PdInPb (Ima2)

This crystal was derived from RhIn2 (I4/mcm; itself a constructed crystal) by replacing Rh by Pd, then replacing 50% of the In by Pb in an ordered pattern.

Structure relaxed by r2SCAN in our DFT code. Relaxed separately: the hybrid HSE06 (our DFT code), PBEsol (our DFT code) and the machine-learned potential MACE-MPA-0.

Computing times, on virtual CPUs of a shared AMD EPYC server
Method | k-points | One run
r2SCAN (our DFT code) | 9×9×9 | 2.4 min on 1 CPU
PBEsol (our DFT code) | 9×9×9 | 93 s on 1 CPU
LAK (VASP) | 9×9×9 | not given
OFR2 (VASP) | 9×9×9 | not given
HSE06 (our DFT code) | 7×7×7 | 73 s on 6 CPUs
MACE-MPA-0 | n/a | under 1 s on 1 CPU
PBEsol+DMFT (w2dynamics) | 8×8×8 | not given
One run is the wall time to compute the 6-atom cell from scratch, at fixed geometry with those k-points, plus any analysis of its bands, orbitals and charges, which differs between methods. DMFT's k-points and times are for primitive cells, which can have fewer atoms, and one run covers its bands and all the iterations of its loop.

HSE06 tends to make a metal's bands too wide and its moments too large, so a GGA is often nearer to measurement. The density of states is a broadened average over interpolated bands, and can be 20% or more from the value at the Fermi level itself.

The crystal is orthorhombic (Ima2). Its primitive cell in JSON:
{"lattice_angstrom": [[-3.3923, 3.3424, 2.8895], [3.3923, -3.3424, 2.8895], [3.3923, 3.3424, -2.8895]], "species": ["Pd", "Pd", "In", "In", "Pb", "Pb"], "fractional": [[0.234, 0.25, 0.984], [0.734, 0.75, 0.984], [0.6684, 0.1791, 0.8475], [0.1684, 0.3209, 0.4893], [0.3476, 0.8486, 0.1962], [0.8476, 0.6514, 0.499]]}

Property | r2SCAN | HSE06 | PBEsol | MACE-MPA-0
Formation energy (eV/atom) | −0.329 | −0.420 | −0.314 | −0.296
Volume per atom (Å³) | 21.84 | 21.79 | 21.27 | 22.59
Bulk modulus (GPa) | 80 | 78 | 86 | 63
Density of states within 0.4 eV of E_F (states/eV per atom) | 0.37 | 0.32 | 0.39 | n/a
Shear modulus (GPa) | 28 | 31 | 31 | 20
Debye temperature from elasticity (K) | 193 | 202 | 200 | 163

It has no band gap in r2SCAN. It has none in HSE06 either. Dynamical mean-field theory (PBEsol+DMFT in w2dynamics; U = 5.1 eV and J = 0.7 eV on Pd d) describes the paramagnet at 600 K. Such results depend on U and J. The paramagnet is a Fermi liquid. It has a mass enhancement of 1.0 and no large unscreened d moment.

At 0 K, PBEsol finds no imaginary vibration at the zone centre. Its r2SCAN energy of mixing from PdIn2 and PdPb2 in the I4/mcm structure is +5 meV/atom.